Relaxed structures: Fm-3m TiN(100) on R-3m NaTmS2(10-11)

11 cells of TiN(100) on 4 of NaTmS2(10-11), with [01-3] along [01-1-1]; the film is strained by +3.8% and +1.3% in the plane and −0.8% along its normal. The learned potential PET-MAD placed the film on the substrate, for up to three pairs of terminations. DFT then relaxed up to 6 Å on each side of the interface, with the rest of the substrate held and the rest of the film rigid, and the same atoms of each slab alone.

The interface (66 N, 24 Na, 48 S, 66 Ti and 24 Tm atoms), relaxed in r2SCAN+rVV10:
228
Lattice="-1.948 6.6456 0 -13.6361 -6.6456 0 0 0 46.08" pbc="T T F"
Na -11.722 -3.223 6.839
Na -5.878 3.423 6.839
S -13.611 -1.414 7.315
S -5.819 -1.414 7.315
S -9.764 -1.493 7.364
S -3.921 5.153 7.364
Tm -7.813 -0.093 8.364
Tm -11.666 -0.007 8.405
Tm -3.873 -0.007 8.405
Tm -1.969 6.553 8.364
S -11.711 -4.856 9.083
S -9.716 1.751 9.135
S -5.867 1.79 9.083
S -1.923 1.751 9.135
Na -13.666 -2.932 9.884
Na -9.711 -2.945 9.899
Na -7.822 3.714 9.884
Na -3.867 3.701 9.899
S -7.781 -1.007 10.848
S -1.937 5.638 10.848
S -11.699 -1 10.852
S -3.907 -1 10.852
Tm -9.736 0.747 11.656
Tm -1.944 0.747 11.656
Tm -13.639 0.757 11.66
Tm -5.847 0.757 11.66
S -13.636 -4.233 12.564
S -9.74 -4.233 12.564
S -7.792 2.412 12.564
S -3.896 2.412 12.564
Na -11.688 -2.284 13.37
Na -7.792 -2.284 13.37
Na -5.844 4.362 13.37
Na -1.948 4.362 13.37
S -13.636 -0.335 14.177
S -9.74 -0.335 14.177
S -5.844 -0.335 14.177
S -1.948 -0.335 14.177
Tm -13.636 -5.321 15.033
Tm -11.688 1.324 15.033
Tm -7.792 1.324 15.033
Tm -3.896 1.324 15.033
S -11.688 -3.662 15.889
S -7.792 -3.662 15.889
S -5.844 2.983 15.889
S -1.948 2.983 15.889
Na -13.636 -1.713 16.695
Na -9.74 -1.713 16.695
Na -5.844 -1.713 16.695
Na -3.896 4.933 16.695
S -13.636 -6.409 17.502
S -11.688 0.236 17.502
S -7.792 0.236 17.502
S -3.896 0.236 17.502
Tm -11.688 -4.75 18.358
Tm -9.74 1.895 18.358
Tm -5.844 1.895 18.358
Tm -1.948 1.895 18.358
S -13.636 -3.091 19.214
S -9.74 -3.091 19.214
S -7.792 3.554 19.214
S -3.896 3.554 19.214
Na -11.688 -1.142 20.021
Na -7.792 -1.142 20.021
Na -3.896 -1.142 20.021
Na -1.948 5.504 20.021
S -13.636 0.807 20.827
S -9.74 0.807 20.827
S -5.844 0.807 20.827
S -1.948 0.807 20.827
Tm -13.635 -4.196 21.718
Tm -9.748 -4.214 21.678
Tm -7.788 2.449 21.677
Tm -3.89 2.479 21.675
S -7.81 -2.517 22.501
S -5.854 4.183 22.472
S -1.937 4.167 22.539
S -11.666 -2.552 22.602
Na -9.657 -0.586 23.419
Na -5.899 -0.513 23.385
Na -1.942 -0.49 23.424
Na -13.662 -0.561 23.467
S -13.704 -5.223 24.216
S -11.644 1.311 24.164
S -7.754 1.436 24.185
S -3.903 1.527 24.185
Tm -7.746 -3.53 24.895
Tm -5.883 3.271 24.899
Tm -11.697 -3.66 25.002
Tm -1.95 3.27 24.997
S -5.935 -1.949 25.836
S -3.959 4.755 25.873
S -9.706 -2.311 26.032
S -13.516 -2.078 25.98
Na -11.435 -0.375 26.296
Na -4.098 -0.001 26.312
N -11.615 -4.215 28.627
N -4.486 0.59 28.646
N -10.522 1.832 28.629
Ti -9.786 -2.961 28.705
Ti -12.909 -2.393 28.731
N -8.023 -1.781 28.741
N -11.094 -1.114 28.691
N -14.094 -0.537 28.737
N -1.486 0.01 28.723
N -7.505 1.219 28.68
N -1.004 3.015 28.689
Ti -13.378 -5.451 28.837
Ti -6.264 -0.641 28.808
Ti -9.259 0.052 28.838
Ti -8.722 3.041 28.827
N -3.971 3.589 28.779
N -6.935 4.2 28.768
Ti -2.229 4.863 28.821
Ti -3.181 -1.288 28.852
Ti -12.34 0.683 28.88
Ti -2.733 1.836 28.866
Ti -5.757 2.41 28.867
N -13.362 -5.415 30.788
Ti -11.604 -4.126 30.795
N -9.819 -2.99 30.753
N -12.841 -2.384 30.764
Ti -5.032 -2.386 30.846
Ti -8.061 -1.812 30.819
Ti -11.064 -1.243 30.785
N -3.257 -1.214 30.818
Ti -14.067 -0.627 30.829
N -6.277 -0.606 30.789
N -9.301 0.029 30.784
Ti -1.498 -0.017 30.843
N -12.31 0.643 30.801
Ti -4.494 0.568 30.822
Ti -7.496 1.191 30.83
N -2.727 1.817 30.805
Ti -10.55 1.889 30.802
N -5.736 2.408 30.809
N -8.745 3.025 30.788
Ti -0.953 3.074 30.823
N -2.203 4.845 30.8
Ti -3.965 3.644 30.86
Ti -13.36 -5.421 32.885
N -11.593 -4.213 32.898
Ti -9.828 -3.002 32.867
Ti -12.833 -2.405 32.866
N -5.037 -2.411 32.927
N -8.049 -1.796 32.915
N -11.058 -1.185 32.9
Ti -3.257 -1.19 32.888
N -14.062 -0.58 32.916
Ti -6.267 -0.59 32.876
Ti -9.273 0.022 32.872
N -1.49 0.019 32.924
Ti -12.291 0.63 32.88
N -4.502 0.614 32.915
N -7.517 1.219 32.917
N -10.533 1.828 32.904
Ti -2.732 1.817 32.892
Ti -5.76 2.411 32.894
Ti -8.775 3.029 32.879
N -0.964 3.031 32.913
N -3.975 3.628 32.933
Ti -2.197 4.854 32.885
N -13.358 -5.424 34.972
Ti -11.59 -4.214 34.996
N -9.816 -3.008 34.972
N -12.827 -2.403 34.972
Ti -5.038 -2.401 34.996
Ti -8.048 -1.797 34.996
Ti -11.059 -1.193 34.996
N -3.264 -1.195 34.972
Ti -14.069 -0.589 34.996
N -6.275 -0.591 34.972
N -9.285 0.013 34.972
Ti -1.496 0.015 34.996
N -12.296 0.617 34.972
Ti -4.506 0.619 34.996
Ti -7.517 1.223 34.996
Ti -10.528 1.828 34.996
N -2.733 1.826 34.972
N -5.743 2.43 34.972
N -8.754 3.034 34.972
Ti -0.965 3.036 34.996
Ti -3.975 3.64 34.996
N -2.201 4.846 34.972
Ti -13.36 -5.425 37.062
N -11.587 -4.217 37.083
Ti -9.818 -3.008 37.062
Ti -12.829 -2.404 37.062
N -5.035 -2.404 37.083
N -8.045 -1.8 37.083
N -11.056 -1.196 37.083
Ti -3.266 -1.196 37.062
N -14.066 -0.592 37.083
Ti -6.276 -0.592 37.062
Ti -9.287 0.012 37.062
N -1.493 0.012 37.083
Ti -12.297 0.617 37.062
N -4.504 0.617 37.083
N -7.514 1.221 37.083
N -10.525 1.825 37.083
Ti -2.734 1.825 37.062
Ti -5.745 2.429 37.062
Ti -8.755 3.033 37.062
N -0.962 3.033 37.083
N -3.972 3.637 37.083
Ti -2.203 4.846 37.062
Ti -11.587 -4.217 39.04
Ti -5.035 -2.404 39.04
Ti -8.045 -1.8 39.04
Ti -11.056 -1.196 39.04
Ti -14.066 -0.592 39.04
Ti -1.493 0.012 39.04
Ti -4.504 0.616 39.04
Ti -7.514 1.22 39.04
Ti -10.525 1.825 39.04
Ti -0.962 3.033 39.04
Ti -3.972 3.637 39.04
N -13.357 -5.424 39.198
N -9.815 -3.007 39.198
N -12.826 -2.403 39.198
N -3.263 -1.195 39.198
N -6.273 -0.591 39.198
N -9.284 0.013 39.198
N -12.294 0.618 39.198
N -2.732 1.826 39.198
N -5.742 2.43 39.198
N -8.753 3.034 39.198
N -2.2 4.846 39.198

The slab of R-3m NaTmS2(10-11) alone (24 Na, 48 S and 24 Tm atoms), relaxed in r2SCAN+rVV10:
96
Lattice="-1.948 6.6456 0 -13.6361 -6.6456 0 0 0 33.6" pbc="T T F"
Na -11.722 -3.223 6.937
Na -5.878 3.423 6.937
S -13.611 -1.414 7.413
S -5.819 -1.414 7.413
S -9.764 -1.493 7.462
S -3.921 5.153 7.462
Tm -7.813 -0.093 8.462
Tm -11.666 -0.007 8.503
Tm -3.873 -0.007 8.503
Tm -1.969 6.553 8.462
S -11.711 -4.856 9.181
S -9.716 1.751 9.233
S -5.867 1.79 9.181
S -1.923 1.751 9.233
Na -13.666 -2.932 9.982
Na -9.711 -2.945 9.997
Na -7.822 3.714 9.982
Na -3.867 3.701 9.997
S -11.699 -1 10.95
S -7.781 -1.007 10.946
S -3.907 -1 10.95
S -1.937 5.638 10.946
Tm -9.736 0.747 11.754
Tm -1.944 0.747 11.754
Tm -13.639 0.757 11.758
Tm -5.847 0.757 11.758
S -13.636 -4.233 12.662
S -9.74 -4.233 12.662
S -7.792 2.412 12.662
S -3.896 2.412 12.662
Na -11.688 -2.284 13.468
Na -7.792 -2.284 13.468
Na -5.844 4.362 13.468
Na -1.948 4.362 13.468
S -13.636 -0.335 14.274
S -9.74 -0.335 14.274
S -5.844 -0.335 14.274
S -1.948 -0.335 14.274
Tm -13.636 -5.321 15.131
Tm -11.688 1.324 15.131
Tm -7.792 1.324 15.131
Tm -3.896 1.324 15.131
S -11.688 -3.662 15.987
S -7.792 -3.662 15.987
S -5.844 2.983 15.987
S -1.948 2.983 15.987
Na -13.636 -1.713 16.794
Na -9.74 -1.713 16.794
Na -5.844 -1.713 16.794
Na -3.896 4.933 16.794
S -13.636 -6.409 17.6
S -11.688 0.236 17.6
S -7.792 0.236 17.6
S -3.896 0.236 17.6
Tm -11.688 -4.75 18.456
Tm -9.74 1.895 18.456
Tm -5.844 1.895 18.456
Tm -1.948 1.895 18.456
S -13.636 -3.091 19.312
S -9.74 -3.091 19.312
S -7.792 3.554 19.312
S -3.896 3.554 19.312
Na -11.688 -1.142 20.119
Na -7.792 -1.142 20.119
Na -3.896 -1.142 20.119
Na -1.948 5.504 20.119
S -13.636 0.807 20.925
S -9.74 0.807 20.925
S -5.844 0.807 20.925
S -1.948 0.807 20.925
Tm -13.639 -4.192 21.785
Tm -9.737 -4.202 21.779
Tm -3.893 2.444 21.779
Tm -7.795 2.454 21.785
S -11.677 -2.481 22.573
S -7.803 -2.471 22.579
S -5.833 4.164 22.573
S -1.959 4.174 22.579
Na -13.673 -0.503 23.56
Na -9.704 -0.519 23.575
Na -5.88 -0.504 23.56
Na -1.912 -0.519 23.575
S -13.658 -5.176 24.276
S -11.668 1.425 24.329
S -3.876 1.425 24.329
S -7.814 1.469 24.276
Tm -11.71 -3.446 24.969
Tm -7.77 -3.371 25.005
Tm -5.865 3.199 24.97
Tm -1.926 3.275 25.005
S -9.766 -2.082 26.045
S -13.609 -2.01 26.005
S -5.817 -2.01 26.005
S -3.922 4.564 26.046
Na -11.659 -0.267 26.594
Na -3.866 -0.267 26.594

The strained slab of Fm-3m TiN(100) alone (66 N and 66 Ti atoms), relaxed in r2SCAN+rVV10:
132
Lattice="-1.948 6.6456 0 -13.6361 -6.6456 0 0 0 24" pbc="T T F"
N -11.588 -4.216 6.747
N -5.035 -2.403 6.747
N -8.046 -1.799 6.747
N -11.056 -1.195 6.747
N -14.067 -0.59 6.747
N -1.493 0.014 6.747
N -4.504 0.618 6.747
N -7.514 1.222 6.747
N -10.525 1.826 6.747
N -0.962 3.034 6.747
N -3.973 3.638 6.747
Ti -13.358 -5.424 6.902
Ti -9.816 -3.008 6.902
Ti -12.827 -2.403 6.902
Ti -3.264 -1.195 6.902
Ti -6.275 -0.59 6.902
Ti -9.286 0.013 6.902
Ti -12.296 0.618 6.902
Ti -2.733 1.826 6.902
Ti -5.744 2.429 6.902
Ti -8.754 3.034 6.902
Ti -2.202 4.847 6.902
N -13.358 -5.424 8.856
Ti -11.588 -4.214 8.892
N -9.817 -3.007 8.856
N -12.827 -2.403 8.856
Ti -5.036 -2.402 8.892
Ti -8.046 -1.799 8.892
Ti -11.057 -1.194 8.892
N -3.264 -1.195 8.856
Ti -14.067 -0.591 8.892
N -6.275 -0.59 8.856
N -9.286 0.014 8.856
Ti -1.494 0.014 8.892
N -12.296 0.618 8.856
Ti -4.504 0.617 8.892
Ti -7.515 1.223 8.892
Ti -10.525 1.826 8.892
N -2.733 1.826 8.856
N -5.744 2.43 8.856
N -8.754 3.034 8.856
Ti -0.962 3.035 8.892
Ti -3.973 3.639 8.892
N -2.202 4.847 8.856
Ti -13.358 -5.423 10.94
Ti -9.816 -3.007 10.94
Ti -12.827 -2.403 10.94
Ti -3.264 -1.194 10.94
Ti -6.275 -0.591 10.94
Ti -9.286 0.014 10.94
Ti -12.296 0.618 10.94
Ti -2.733 1.825 10.94
Ti -5.744 2.431 10.94
Ti -8.754 3.034 10.94
Ti -2.202 4.847 10.94
N -11.587 -4.215 10.981
N -5.035 -2.403 10.981
N -8.046 -1.799 10.981
N -11.056 -1.195 10.981
N -14.067 -0.591 10.981
N -1.493 0.014 10.981
N -4.504 0.618 10.981
N -7.514 1.222 10.981
N -10.525 1.826 10.981
N -0.962 3.034 10.981
N -3.973 3.638 10.981
N -13.357 -5.424 13.035
N -9.815 -3.007 13.035
N -12.826 -2.403 13.035
N -3.263 -1.195 13.035
N -6.273 -0.591 13.035
N -9.284 0.013 13.035
N -12.294 0.617 13.035
N -2.731 1.826 13.035
N -5.742 2.43 13.035
N -8.753 3.034 13.035
N -2.2 4.846 13.035
Ti -11.589 -4.214 13.059
Ti -5.037 -2.401 13.059
Ti -8.047 -1.797 13.059
Ti -11.058 -1.193 13.059
Ti -14.068 -0.589 13.059
Ti -1.495 0.015 13.059
Ti -4.505 0.619 13.059
Ti -7.516 1.224 13.059
Ti -10.526 1.828 13.059
Ti -0.963 3.036 13.059
Ti -3.974 3.64 13.059
Ti -13.359 -5.425 15.126
N -11.586 -4.216 15.146
Ti -9.817 -3.008 15.126
Ti -12.827 -2.404 15.126
N -5.034 -2.404 15.146
N -8.044 -1.8 15.146
N -11.055 -1.196 15.146
Ti -3.264 -1.196 15.126
N -14.065 -0.592 15.146
Ti -6.275 -0.592 15.126
Ti -9.285 0.013 15.126
N -1.492 0.012 15.146
Ti -12.296 0.617 15.126
N -4.502 0.617 15.146
N -7.513 1.221 15.146
N -10.524 1.825 15.146
Ti -2.733 1.825 15.126
Ti -5.744 2.429 15.126
Ti -8.754 3.033 15.126
N -0.961 3.033 15.146
N -3.971 3.637 15.146
Ti -2.202 4.846 15.126
Ti -11.586 -4.217 17.103
Ti -5.034 -2.404 17.103
Ti -8.044 -1.8 17.103
Ti -11.055 -1.196 17.103
Ti -14.065 -0.592 17.103
Ti -1.492 0.012 17.103
Ti -4.502 0.616 17.103
Ti -7.513 1.22 17.103
Ti -10.524 1.825 17.103
Ti -0.961 3.033 17.103
Ti -3.971 3.637 17.103
N -13.356 -5.424 17.262
N -9.814 -3.007 17.262
N -12.824 -2.403 17.262
N -3.262 -1.195 17.262
N -6.272 -0.591 17.262
N -9.283 0.013 17.262
N -12.293 0.618 17.262
N -2.73 1.826 17.262
N -5.741 2.43 17.262
N -8.751 3.034 17.262
N -2.199 4.847 17.262
